Relaxed structures from a DFT study of these cases:
- (cyclopentadienyl)tris(dimethylamido)hafnium adsorbed on a full inhibitor layer of CF3COOH (bound by CF3COOH → C2O2F3* + ½ H2; 6.1 per nm²) on bare Cu(111)
- the reaction [C2F3O2]* + HfCp(NMe2)3 → NMe2* + [C2F3O2]Hf(C5H5)(NMe2)2* (HfCp(NMe2)3 = (cyclopentadienyl)tris(dimethylamido)hafnium) at a full inhibitor layer of CF3COOH (bound by CF3COOH → C2O2F3* + ½ H2; 6.1 per nm²) on bare Cu(111)
- the reaction HfCp(NMe2)3 → C11H22HfN3* + H* (by C-H scission; HfCp(NMe2)3 = (cyclopentadienyl)tris(dimethylamido)hafnium) at a full inhibitor layer of CF3COOH (bound by CF3COOH → C2O2F3* + ½ H2; 6.1 per nm²) on bare Cu(111)
- the reaction HfCp(NMe2)3 → Hf(C5H5)(NMe2)2* + NMe2* (HfCp(NMe2)3 = (cyclopentadienyl)tris(dimethylamido)hafnium) at a full inhibitor layer of CF3COOH (bound by CF3COOH → C2O2F3* + ½ H2; 6.1 per nm²) on bare Cu(111)
- (cyclopentadienyl)tris(dimethylamido)hafnium adsorbed on a full inhibitor layer of CF3COOH (bound by CF3COOH → C2O2F3* + ½ H2; 6.1 per nm²), less one molecule per cell, on bare Cu(111)
- the reaction HfCp(NMe2)3 → C11H22HfN3* + H* (by C-H scission; HfCp(NMe2)3 = (cyclopentadienyl)tris(dimethylamido)hafnium) at a full inhibitor layer of CF3COOH (bound by CF3COOH → C2O2F3* + ½ H2; 6.1 per nm²), less one molecule per cell, on bare Cu(111)
- the reaction HfCp(NMe2)3 → Hf(C5H5)(NMe2)2* + NMe2* (HfCp(NMe2)3 = (cyclopentadienyl)tris(dimethylamido)hafnium) at a full inhibitor layer of CF3COOH (bound by CF3COOH → C2O2F3* + ½ H2; 6.1 per nm²), less one molecule per cell, on bare Cu(111)
- the reaction [C2F3O2]* + HfCp(NMe2)3 → NMe2* + [C2F3O2]Hf(C5H5)(NMe2)2* (HfCp(NMe2)3 = (cyclopentadienyl)tris(dimethylamido)hafnium) at a full inhibitor layer of CF3COOH (bound by CF3COOH → C2O2F3* + ½ H2; 6.1 per nm²), less one molecule per cell, on bare Cu(111)

They can include metastable forms and reference structures, such as a clean host or a free molecule. Learned potentials proposed many of the starting structures, and made any amorphous part.

A slab (C27Cu108F24H23HfN3O16), relaxed in r2SCAN+rVV10 with the first 54 atoms held:
202
Lattice="13.0813 0 0 -6.5407 11.3288 0 0 0 30" pbc="T T F"
Cu 2.907 0 6
Cu 7.267 0 6
Cu 11.628 0 6
Cu 0.727 1.259 6
Cu 5.087 1.259 6
Cu 9.448 1.259 6
Cu -1.454 2.518 6
Cu 2.907 2.518 6
Cu 7.267 2.518 6
Cu 0.727 3.776 6
Cu 5.087 3.776 6
Cu 9.448 3.776 6
Cu -1.454 5.035 6
Cu 2.907 5.035 6
Cu 7.267 5.035 6
Cu -3.634 6.294 6
Cu 0.727 6.294 6
Cu 5.087 6.294 6
Cu -1.454 7.553 6
Cu 2.907 7.553 6
Cu 7.267 7.553 6
Cu -3.634 8.811 6
Cu 0.727 8.811 6
Cu 5.087 8.811 6
Cu -5.814 10.07 6
Cu -1.453 10.07 6
Cu 2.907 10.07 6
Cu 1.454 0 8.056
Cu 5.814 0 8.056
Cu 10.174 0 8.056
Cu -0.727 1.259 8.056
Cu 3.634 1.259 8.056
Cu 7.994 1.259 8.056
Cu 1.454 2.518 8.056
Cu 5.814 2.518 8.056
Cu 10.174 2.518 8.056
Cu -0.727 3.776 8.056
Cu 3.634 3.776 8.056
Cu 7.994 3.776 8.056
Cu -2.907 5.035 8.056
Cu 1.454 5.035 8.056
Cu 5.814 5.035 8.056
Cu -0.727 6.294 8.056
Cu 3.634 6.294 8.056
Cu 7.994 6.294 8.056
Cu -2.907 7.553 8.056
Cu 1.454 7.553 8.056
Cu 5.814 7.553 8.056
Cu -5.087 8.811 8.056
Cu -0.727 8.811 8.056
Cu 3.634 8.811 8.056
Cu -2.907 10.07 8.056
Cu 1.454 10.07 8.056
Cu 5.814 10.07 8.056
Cu 8.71 0.001 10.114
Cu 10.891 1.222 10.097
Cu 2.155 1.268 10.126
Cu 6.535 1.257 10.138
Cu 0.011 2.491 10.118
Cu 4.343 2.486 10.104
Cu 8.701 2.485 10.125
Cu 6.548 3.763 10.102
Cu 10.901 3.76 10.072
Cu -0.004 5.017 10.142
Cu 4.338 5.035 10.1
Cu 8.698 5.023 10.085
Cu -2.167 6.253 10.094
Cu 6.523 6.265 10.099
Cu 0.003 7.532 10.105
Cu 4.323 7.533 10.089
Cu 8.72 7.536 10.061
Cu -2.169 8.822 10.089
Cu 2.147 8.787 10.117
Cu 6.532 8.804 10.093
Cu 4.362 10.04 10.094
Cu -4.388 10.054 10.076
Cu -0.001 10.066 10.132
Cu -2.188 11.319 10.075
Cu 2.168 3.768 10.151
Cu 2.165 6.271 10.163
Cu 6.525 11.313 10.152
Cu 11.606 2.488 12.043
Cu 5.087 3.763 12.044
Cu 9.43 3.788 12.05
Cu -3.677 11.284 12.037
Cu 5.059 1.222 12.133
Cu -3.64 6.304 12.088
Cu 5.096 6.275 12.116
Cu -1.511 7.544 12.073
Cu 7.328 7.526 12.059
Cu -3.628 8.773 12.092
Cu 5.108 8.757 12.09
Cu 2.894 10.044 12.062
Cu -1.525 10.058 12.147
Cu 7.327 0.001 12.156
Cu 0.69 1.204 12.227
Cu 9.461 1.307 12.183
Cu 2.915 2.47 12.182
Cu 7.225 2.536 12.21
Cu 0.699 3.739 12.168
Cu -1.528 5.019 12.18
Cu 2.925 5.026 12.191
Cu 7.276 5.054 12.177
Cu 0.679 6.279 12.177
Cu 2.857 7.579 12.165
Cu 0.654 8.815 12.18
Cu 7.287 9.991 12.173
Cu 5.048 11.263 12.166
O 5.265 7.538 13.846
O 5.011 0.013 13.877
O 3.188 2.606 14.135
O 0.447 3.669 14.118
O -1.626 4.559 14.116
O 3.236 4.863 14.145
O 0.583 6.429 14.144
O 0.253 8.651 14.138
O -5.586 10.004 14.14
O 4.531 10.883 14.083
O 7.239 0.012 14.155
O 0.714 0.916 14.195
O 9.754 1.377 14.169
O 7.054 2.797 14.195
O 7.441 5.016 14.155
O 3.064 7.815 14.173
C 6.079 0.002 14.578
C 4.225 7.649 14.569
C 10.341 0.398 14.669
C 3.247 3.728 14.681
C 7.347 3.898 14.713
C -0.613 4.048 14.654
C 0.39 7.534 14.687
C -5.62 11.123 14.706
C 4.495 7.57 16.084
C -0.713 11.31 16.099
C 10.132 0.107 16.172
C 3.475 3.725 16.207
C -0.742 3.759 16.162
C 7.754 3.886 16.203
C 0.221 7.511 16.221
C -5.24 11.119 16.204
F -1.392 2.587 16.299
F 9.097 3.901 16.257
F 2.918 10.282 16.29
F -3.899 11.156 16.278
F 4.812 3.745 16.41
F 5.185 6.457 16.359
F -1.414 10.216 16.423
F 5.111 1.053 16.45
F -1.098 7.502 16.499
F 5.237 8.616 16.462
F 9.447 1.063 16.788
F 2.985 2.643 16.797
F 7.321 2.803 16.846
F 0.436 3.646 16.764
F -1.451 4.697 16.793
F 2.96 4.801 16.796
F 7.309 4.965 16.847
F 0.761 6.421 16.762
F 3.376 7.562 16.797
F 0.764 8.579 16.797
F -5.65 10.011 16.826
F 0.414 11.314 16.799
F 4.767 11.292 16.797
F 0.819 0.843 16.856
H -3.811 6.773 17.137
H 6.981 7.441 17.951
C -3.482 6.893 18.179
H -2.637 6.225 18.343
H -3.14 7.933 18.289
H 10.584 3.007 18.465
H 8.881 2.953 18.926
H 5.45 3.52 18.859
H 5.731 5.252 19.02
C 7.419 7.509 18.954
N 8.528 6.594 19.099
H 7.736 8.553 19.097
C 9.899 2.946 19.315
C 5.671 4.318 19.579
H 6.627 7.296 19.68
H 10.067 1.975 19.805
H -0.901 4.165 19.837
H 6.755 1.945 20.178
N 10.121 4.045 20.249
N 6.907 4.045 20.277
H 4.817 4.376 20.272
Hf 8.525 5.252 20.639
C -1.584 4.047 20.69
C 6.88 2.748 20.919
H -1.32 3.097 21.179
H -1.39 4.859 21.39
H 7.814 2.555 21.456
H 6.05 2.665 21.637
H -4.498 8.254 21.675
C 8.626 7.282 22.142
H -2.272 6.87 22.209
C -3.28 6.547 22.423
H 6.478 6.788 22.476
C 7.519 6.511 22.563
C 9.421 5.324 23.024
C 8.01 5.302 23.114
H 10.088 4.539 23.345
H 7.41 4.5 23.517

A slab (C27Cu108F24H23HfN3O16), relaxed in r2SCAN+rVV10 with the first 54 atoms held:
202
Lattice="13.0813 0 0 -6.5407 11.3288 0 0 0 30" pbc="T T F"
Cu 2.907 0 6
Cu 7.267 0 6
Cu 11.628 0 6
Cu 0.727 1.259 6
Cu 5.087 1.259 6
Cu 9.448 1.259 6
Cu -1.454 2.518 6
Cu 2.907 2.518 6
Cu 7.267 2.518 6
Cu 0.727 3.776 6
Cu 5.087 3.776 6
Cu 9.448 3.776 6
Cu -1.454 5.035 6
Cu 2.907 5.035 6
Cu 7.267 5.035 6
Cu -3.634 6.294 6
Cu 0.727 6.294 6
Cu 5.087 6.294 6
Cu -1.454 7.553 6
Cu 2.907 7.553 6
Cu 7.267 7.553 6
Cu -3.634 8.811 6
Cu 0.727 8.811 6
Cu 5.087 8.811 6
Cu -5.814 10.07 6
Cu -1.453 10.07 6
Cu 2.907 10.07 6
Cu 1.454 0 8.056
Cu 5.814 0 8.056
Cu 10.174 0 8.056
Cu -0.727 1.259 8.056
Cu 3.634 1.259 8.056
Cu 7.994 1.259 8.056
Cu 1.454 2.518 8.056
Cu 5.814 2.518 8.056
Cu 10.174 2.518 8.056
Cu -0.727 3.776 8.056
Cu 3.634 3.776 8.056
Cu 7.994 3.776 8.056
Cu -2.907 5.035 8.056
Cu 1.454 5.035 8.056
Cu 5.814 5.035 8.056
Cu -0.727 6.294 8.056
Cu 3.634 6.294 8.056
Cu 7.994 6.294 8.056
Cu -2.907 7.553 8.056
Cu 1.454 7.553 8.056
Cu 5.814 7.553 8.056
Cu -5.087 8.811 8.056
Cu -0.727 8.811 8.056
Cu 3.634 8.811 8.056
Cu -2.907 10.07 8.056
Cu 1.454 10.07 8.056
Cu 5.814 10.07 8.056
Cu 6.537 1.247 10.135
Cu 10.896 1.249 10.115
Cu 2.147 1.252 10.113
Cu -0.002 2.492 10.127
Cu 4.357 2.491 10.117
Cu 8.688 2.488 10.114
Cu 2.182 3.751 10.122
Cu 6.526 3.765 10.132
Cu 10.892 3.754 10.068
Cu 0.001 5.011 10.129
Cu 4.351 5.032 10.091
Cu 8.691 5.026 10.076
Cu -2.169 6.253 10.086
Cu 6.528 6.267 10.093
Cu 0.007 7.536 10.11
Cu 4.316 7.535 10.084
Cu 8.72 7.535 10.06
Cu -2.169 8.818 10.088
Cu 6.526 8.802 10.092
Cu -4.39 10.043 10.076
Cu 4.35 10.038 10.094
Cu 0 10.059 10.137
Cu -2.188 11.316 10.072
Cu 2.177 11.319 10.128
Cu 6.523 11.304 10.131
Cu 2.159 6.271 10.159
Cu 2.156 8.801 10.159
Cu 9.395 3.808 12.031
Cu -3.685 11.257 12.033
Cu 5.058 1.201 12.124
Cu 11.598 2.531 12.113
Cu 0.784 3.741 12.137
Cu 5.054 3.784 12.117
Cu -1.519 5.029 12.137
Cu 2.923 5.026 12.146
Cu -3.631 6.299 12.092
Cu 5.11 6.305 12.085
Cu -1.511 7.533 12.076
Cu 7.337 7.529 12.059
Cu -3.632 8.765 12.093
Cu 5.11 8.758 12.085
Cu -1.522 10.038 12.146
Cu 2.917 10.043 12.145
Cu 5.052 11.282 12.122
Cu 0.663 1.198 12.201
Cu 9.435 1.338 12.157
Cu 2.901 2.401 12.151
Cu 7.199 2.535 12.207
Cu 7.273 5.066 12.183
Cu 0.667 6.263 12.195
Cu 2.855 7.537 12.183
Cu 0.663 8.8 12.201
Cu 7.275 9.995 12.178
Cu 0.777 11.321 12.155
O 5.277 7.583 13.837
O -1.514 3.765 13.852
O 3.96 4.48 13.936
O 4.006 10.615 13.926
O -1.532 11.299 13.877
O 3.164 2.387 14.146
O 0.711 3.721 14.143
O 7.234 0.004 14.163
O 0.456 0.943 14.19
O 9.693 1.353 14.158
O 6.995 2.788 14.199
O 7.447 4.995 14.164
O 0.374 6.401 14.17
O 3.063 7.558 14.208
O 0.358 8.648 14.178
O -5.643 10.063 14.156
C 10.095 0.269 14.6
C 3.54 3.477 14.598
C -0.451 3.742 14.556
C 4.244 7.563 14.579
C -0.468 11.309 14.58
C 7.331 3.878 14.717
C 0.344 7.523 14.721
C -5.754 11.18 14.709
C 10.085 0.032 16.124
C -0.726 3.724 16.066
C 3.543 3.68 16.126
C 4.563 7.521 16.085
C -0.729 11.303 16.099
C 7.776 3.841 16.198
F 9.119 3.832 16.219
C -5.31 11.217 16.189
F -3.968 11.213 16.21
F 5.29 6.428 16.344
C 0.215 7.513 16.263
F 5.097 1.055 16.435
F -1.432 2.627 16.374
F -1.462 4.795 16.399
F 2.939 4.829 16.437
F 5.293 8.586 16.429
F -1.441 10.218 16.431
F 2.927 10.208 16.399
F 4.817 3.753 16.556
F -1.094 7.507 16.589
F 4.811 11.268 16.566
F 0.805 0.974 16.827
F 9.484 1.009 16.788
F 2.943 2.694 16.773
F 7.342 2.76 16.842
F 0.381 3.727 16.795
F 0.776 6.43 16.796
F 3.469 7.495 16.838
F 0.775 8.586 16.813
F 0.392 11.307 16.807
F 7.367 4.921 16.866
F -5.729 10.142 16.861
H 7.86 7.752 17.583
H -3.499 8.155 17.686
H 9.052 6.483 17.913
C -4.29 7.525 18.115
H 10.733 3.364 18.518
H 5.44 5.168 18.579
H -1.079 5.472 18.706
H 6.073 6.736 19.098
C 5.828 5.728 19.437
H 7.47 9.494 19.376
H -3.875 9.793 19.365
H 6.482 3.09 19.521
H 9.31 3.12 19.523
C 10.312 3.554 19.512
N -4.418 7.768 19.552
C -1.505 5.585 19.709
N -2.813 4.97 19.797
C -4.659 9.167 19.815
H -1.565 6.656 19.921
N 6.993 5.079 20
H 10.937 3.01 20.238
H 5.015 5.797 20.177
C 6.7 3.72 20.395
H -0.796 5.131 20.418
Hf 8.698 6.029 20.603
H 7.543 3.267 20.925
H -4.691 9.367 20.884
H 5.824 3.673 21.061
H -3.139 8.371 22.399
C -3.674 7.453 22.588
H 7.27 8.099 22.571
H -2.036 5.955 22.747
C 8 7.31 22.674
C -3.091 6.181 22.772
C 7.713 5.947 22.916
C 8.942 5.246 22.963
H 6.731 5.513 23.025
H 9.065 4.184 23.12

A slab (C16Cu108F24O16), relaxed in r2SCAN+rVV10 with the first 54 atoms held:
164
Lattice="13.0813 0 0 -6.5407 11.3288 0 0 0 25" pbc="T T F"
Cu 2.907 0 6
Cu 7.267 0 6
Cu 11.628 0 6
Cu 0.727 1.259 6
Cu 5.087 1.259 6
Cu 9.448 1.259 6
Cu -1.454 2.518 6
Cu 2.907 2.518 6
Cu 7.267 2.518 6
Cu 0.727 3.776 6
Cu 5.087 3.776 6
Cu 9.448 3.776 6
Cu -1.454 5.035 6
Cu 2.907 5.035 6
Cu 7.267 5.035 6
Cu -3.634 6.294 6
Cu 0.727 6.294 6
Cu 5.087 6.294 6
Cu -1.454 7.553 6
Cu 2.907 7.553 6
Cu 7.267 7.553 6
Cu -3.634 8.811 6
Cu 0.727 8.811 6
Cu 5.087 8.811 6
Cu -5.814 10.07 6
Cu -1.453 10.07 6
Cu 2.907 10.07 6
Cu 1.454 0 8.056
Cu 5.814 0 8.056
Cu 10.174 0 8.056
Cu -0.727 1.259 8.056
Cu 3.634 1.259 8.056
Cu 7.994 1.259 8.056
Cu 1.454 2.518 8.056
Cu 5.814 2.518 8.056
Cu 10.174 2.518 8.056
Cu -0.727 3.776 8.056
Cu 3.634 3.776 8.056
Cu 7.994 3.776 8.056
Cu -2.907 5.035 8.056
Cu 1.454 5.035 8.056
Cu 5.814 5.035 8.056
Cu -0.727 6.294 8.056
Cu 3.634 6.294 8.056
Cu 7.994 6.294 8.056
Cu -2.907 7.553 8.056
Cu 1.454 7.553 8.056
Cu 5.814 7.553 8.056
Cu -5.087 8.811 8.056
Cu -0.727 8.811 8.056
Cu 3.634 8.811 8.056
Cu -2.907 10.07 8.056
Cu 1.454 10.07 8.056
Cu 5.814 10.07 8.056
Cu 13.061 0 10.126
Cu 6.549 1.239 10.126
Cu 10.892 1.247 10.145
Cu 2.161 1.253 10.131
Cu -0.015 2.508 10.137
Cu 4.337 2.495 10.072
Cu 8.707 2.481 10.137
Cu 10.895 3.747 10.081
Cu 2.162 3.755 10.145
Cu 6.547 3.757 10.101
Cu 0.015 5.03 10.115
Cu 4.338 5.027 10.107
Cu 8.701 5.017 10.079
Cu -2.193 6.275 10.063
Cu 6.527 6.263 10.126
Cu -0.004 7.524 10.081
Cu 4.352 7.53 10.136
Cu 8.686 7.532 10.09
Cu -2.171 8.813 10.091
Cu 2.18 8.78 10.078
Cu 6.537 8.812 10.099
Cu 4.372 10.047 10.102
Cu -4.369 10.053 10.072
Cu -0.015 10.068 10.104
Cu -2.206 11.298 10.107
Cu 2.162 11.321 10.118
Cu 2.177 6.269 10.157
Cu 5.091 3.722 12.042
Cu 5.063 1.21 12.06
Cu 9.435 3.783 12.074
Cu -1.508 5.063 12.06
Cu -3.628 6.29 12.098
Cu -1.488 7.526 12.088
Cu 7.297 7.553 12.137
Cu -3.623 8.735 12.073
Cu 0.702 8.79 12.05
Cu 5.126 8.792 12.146
Cu 2.904 10.026 12.052
Cu -5.769 10.065 12.106
Cu -3.633 11.272 12.127
Cu 9.41 1.239 12.193
Cu 0.684 1.288 12.161
Cu 2.927 2.464 12.167
Cu 7.209 2.474 12.191
Cu 11.566 2.552 12.176
Cu 0.687 3.81 12.167
Cu 2.904 5.006 12.179
Cu 7.299 5.015 12.164
Cu 5.091 6.212 12.154
Cu 0.68 6.325 12.189
Cu 2.919 7.572 12.177
Cu -1.493 10.012 12.191
Cu 0.713 11.252 12.201
Cu 5.071 11.288 12.157
O 6.24 8.267 13.879
O -4.668 10.544 13.85
O 9.516 1.025 14.139
O 3.288 2.563 14.108
O -1.566 2.942 14.117
O 0.451 3.931 14.111
O 3.042 4.8 14.126
O 7.807 4.808 14.08
O 5.301 6.249 14.135
O 0.69 6.83 14.101
O 2.747 7.748 14.141
O 4.8 11.037 14.083
O 0.751 1.128 14.154
O 7.08 2.681 14.158
O -1.54 10.271 14.152
O 0.608 10.933 14.154
C 1.352 0.131 14.571
C 5.799 7.292 14.576
C 10.397 0.312 14.658
C -0.572 3.477 14.664
C 3.249 3.692 14.661
C 7.541 3.725 14.666
C 1.702 7.309 14.672
C -0.492 10.692 14.7
C 5.947 7.453 16.104
C -5.013 11.278 16.094
C 10.28 0.034 16.174
C -0.655 3.666 16.195
C 3.612 3.714 16.162
F 4.958 3.717 16.244
C 7.933 3.692 16.162
F 9.274 3.656 16.217
C 1.573 7.442 16.205
C -0.624 11.051 16.201
F 5.276 0.9 16.267
F 3.104 10.188 16.314
F -1.301 4.815 16.44
F 7.25 7.49 16.408
F -3.713 11.238 16.382
F 0.86 8.557 16.454
F 5.378 8.592 16.493
F -5.564 10.129 16.477
F 0.557 3.733 16.738
F 0.917 6.414 16.727
F 4.941 11.258 16.739
F 0.966 0.946 16.766
F 9.589 0.968 16.806
F 3.159 2.641 16.799
F 7.447 2.634 16.788
F -1.323 2.672 16.771
F 3.155 4.801 16.768
F 7.525 4.793 16.791
F 5.381 6.45 16.757
F 2.753 7.552 16.798
F 0.554 11.185 16.791
F -1.336 10.138 16.857

A slab (C27Cu108F24H23HfN3O16), relaxed in r2SCAN+rVV10 with the first 54 atoms held:
202
Lattice="13.0813 0 0 -6.5407 11.3288 0 0 0 30" pbc="T T F"
Cu 2.907 0 6
Cu 7.267 0 6
Cu 11.628 0 6
Cu 0.727 1.259 6
Cu 5.087 1.259 6
Cu 9.448 1.259 6
Cu -1.454 2.518 6
Cu 2.907 2.518 6
Cu 7.267 2.518 6
Cu 0.727 3.776 6
Cu 5.087 3.776 6
Cu 9.448 3.776 6
Cu -1.454 5.035 6
Cu 2.907 5.035 6
Cu 7.267 5.035 6
Cu -3.634 6.294 6
Cu 0.727 6.294 6
Cu 5.087 6.294 6
Cu -1.454 7.553 6
Cu 2.907 7.553 6
Cu 7.267 7.553 6
Cu -3.634 8.811 6
Cu 0.727 8.811 6
Cu 5.087 8.811 6
Cu -5.814 10.07 6
Cu -1.453 10.07 6
Cu 2.907 10.07 6
Cu 1.454 0 8.056
Cu 5.814 0 8.056
Cu 10.174 0 8.056
Cu -0.727 1.259 8.056
Cu 3.634 1.259 8.056
Cu 7.994 1.259 8.056
Cu 1.454 2.518 8.056
Cu 5.814 2.518 8.056
Cu 10.174 2.518 8.056
Cu -0.727 3.776 8.056
Cu 3.634 3.776 8.056
Cu 7.994 3.776 8.056
Cu -2.907 5.035 8.056
Cu 1.454 5.035 8.056
Cu 5.814 5.035 8.056
Cu -0.727 6.294 8.056
Cu 3.634 6.294 8.056
Cu 7.994 6.294 8.056
Cu -2.907 7.553 8.056
Cu 1.454 7.553 8.056
Cu 5.814 7.553 8.056
Cu -5.087 8.811 8.056
Cu -0.727 8.811 8.056
Cu 3.634 8.811 8.056
Cu -2.907 10.07 8.056
Cu 1.454 10.07 8.056
Cu 5.814 10.07 8.056
Cu -2.192 6.273 10.03
Cu 13.056 0.008 10.118
Cu 6.546 1.243 10.122
Cu 10.89 1.248 10.143
Cu -0.003 2.501 10.143
Cu 4.339 2.498 10.075
Cu 8.699 2.481 10.125
Cu 6.553 3.763 10.101
Cu 10.9 3.751 10.08
Cu 0.007 5.017 10.13
Cu 4.338 5.024 10.076
Cu 8.705 5.028 10.101
Cu 6.555 6.274 10.135
Cu -0.015 7.512 10.087
Cu 8.697 7.533 10.106
Cu 4.334 7.551 10.119
Cu -2.171 8.796 10.098
Cu 2.18 8.785 10.071
Cu 6.523 8.775 10.101
Cu -4.368 10.067 10.075
Cu -0.019 10.076 10.092
Cu 4.378 10.056 10.112
Cu -2.209 11.292 10.123
Cu 2.163 11.324 10.114
Cu 2.174 1.251 10.152
Cu 2.172 3.756 10.152
Cu 2.172 6.27 10.156
Cu 5.097 3.767 12.033
Cu 0.703 8.786 12.017
Cu 2.886 10.041 12.046
Cu 7.264 10.033 12.038
Cu 5.063 1.217 12.053
Cu 9.409 3.763 12.06
Cu -1.512 5.045 12.081
Cu -3.615 6.278 12.125
Cu 5.095 6.265 12.062
Cu -1.496 7.509 12.119
Cu -3.648 8.783 12.068
Cu 0.716 1.232 12.175
Cu 9.401 1.257 12.182
Cu 2.951 2.487 12.184
Cu 7.198 2.495 12.194
Cu 11.59 2.549 12.152
Cu 0.729 3.784 12.176
Cu 2.953 5.034 12.183
Cu 7.275 5.033 12.221
Cu 0.697 6.297 12.187
Cu 7.314 7.544 12.227
Cu 2.893 7.569 12.189
Cu 5.105 8.777 12.165
Cu -1.47 9.989 12.183
Cu -3.64 11.26 12.19
Cu 0.709 11.267 12.19
Cu 5.065 11.301 12.185
H -2.196 6.252 13.091
O 9.461 1.161 14.15
O -1.531 2.986 14.088
O 2.57 7.755 14.146
O 5.177 8.516 14.108
O -3.99 11.003 14.139
O 4.791 11.237 14.138
O 0.779 1.067 14.151
O 3.243 2.641 14.154
O 6.937 2.658 14.183
O 0.551 3.843 14.167
O 7.563 4.824 14.214
O 3.236 4.897 14.156
O 0.609 6.639 14.16
O -1.38 10.007 14.182
O 0.579 11.114 14.168
O 7.262 7.676 14.264
C 1.622 0.317 14.68
C 10.352 0.466 14.679
C -0.53 3.474 14.661
C 7.326 3.706 14.732
C 3.264 3.768 14.694
C 1.566 7.249 14.685
C 6.146 8.017 14.715
C -0.462 10.681 14.701
H -2.595 7.175 15.095
H -2.833 8.783 15.811
H 8.803 6.202 16.047
C -2.364 7.81 15.951
H -1.295 7.953 16.024
F 5.16 0.98 16.096
C 1.447 0.057 16.187
C 10.175 0.149 16.18
C 7.64 3.639 16.245
C -0.739 3.735 16.162
C 3.433 3.762 16.227
F 5.161 6.526 16.221
C 1.43 7.518 16.196
C 5.825 7.692 16.191
C -0.702 11.154 16.154
F -1.434 4.892 16.287
F 0.801 8.709 16.344
F -5.747 10.21 16.336
F 2.964 10.316 16.279
F 8.982 3.725 16.4
F 4.748 3.732 16.511
F -1.458 2.776 16.746
F 6.973 0.021 16.819
F 11.343 0.003 16.806
F 0.741 1.001 16.798
F 9.477 1.081 16.826
F 7.227 2.534 16.83
F 2.874 2.691 16.79
F 0.398 3.87 16.836
F 2.921 4.854 16.797
F 0.667 6.6 16.809
F 2.587 7.587 16.831
F 5.074 8.62 16.767
F -3.922 11.264 16.817
F 7.099 4.678 16.904
F -1.436 10.294 16.874
C 9.215 6.418 17.031
F 6.929 7.547 16.95
N -2.879 7.201 17.179
H 8.752 5.958 17.897
H -3.516 9.488 18.467
H -2.396 4.382 18.553
H -5.227 9.107 18.609
H 0.922 9.543 18.714
H 0.046 5.399 18.979
H 0.748 7.819 19.039
C -4.322 9.296 19.194
H -0.855 11.091 19.323
C -2.097 4.965 19.411
Hf -2.267 7.484 19.354
C 0.5 8.813 19.412
N -0.939 8.994 19.541
C -0.804 5.501 19.639
H -4.451 10.227 19.759
C -1.212 10.335 20.033
N -3.998 8.169 20.062
H -2.277 10.493 20.194
H 1 8.949 20.382
C -2.918 5.319 20.5
H 7.093 7.658 20.514
H 9.118 5.072 20.61
C -0.827 6.181 20.88
C 8.037 7.903 21.018
H -0.697 10.509 20.987
H 0.001 6.704 21.333
C -2.139 6.087 21.403
H 8.31 7.07 21.664
H 7.85 8.78 21.652
H -2.481 6.521 22.331
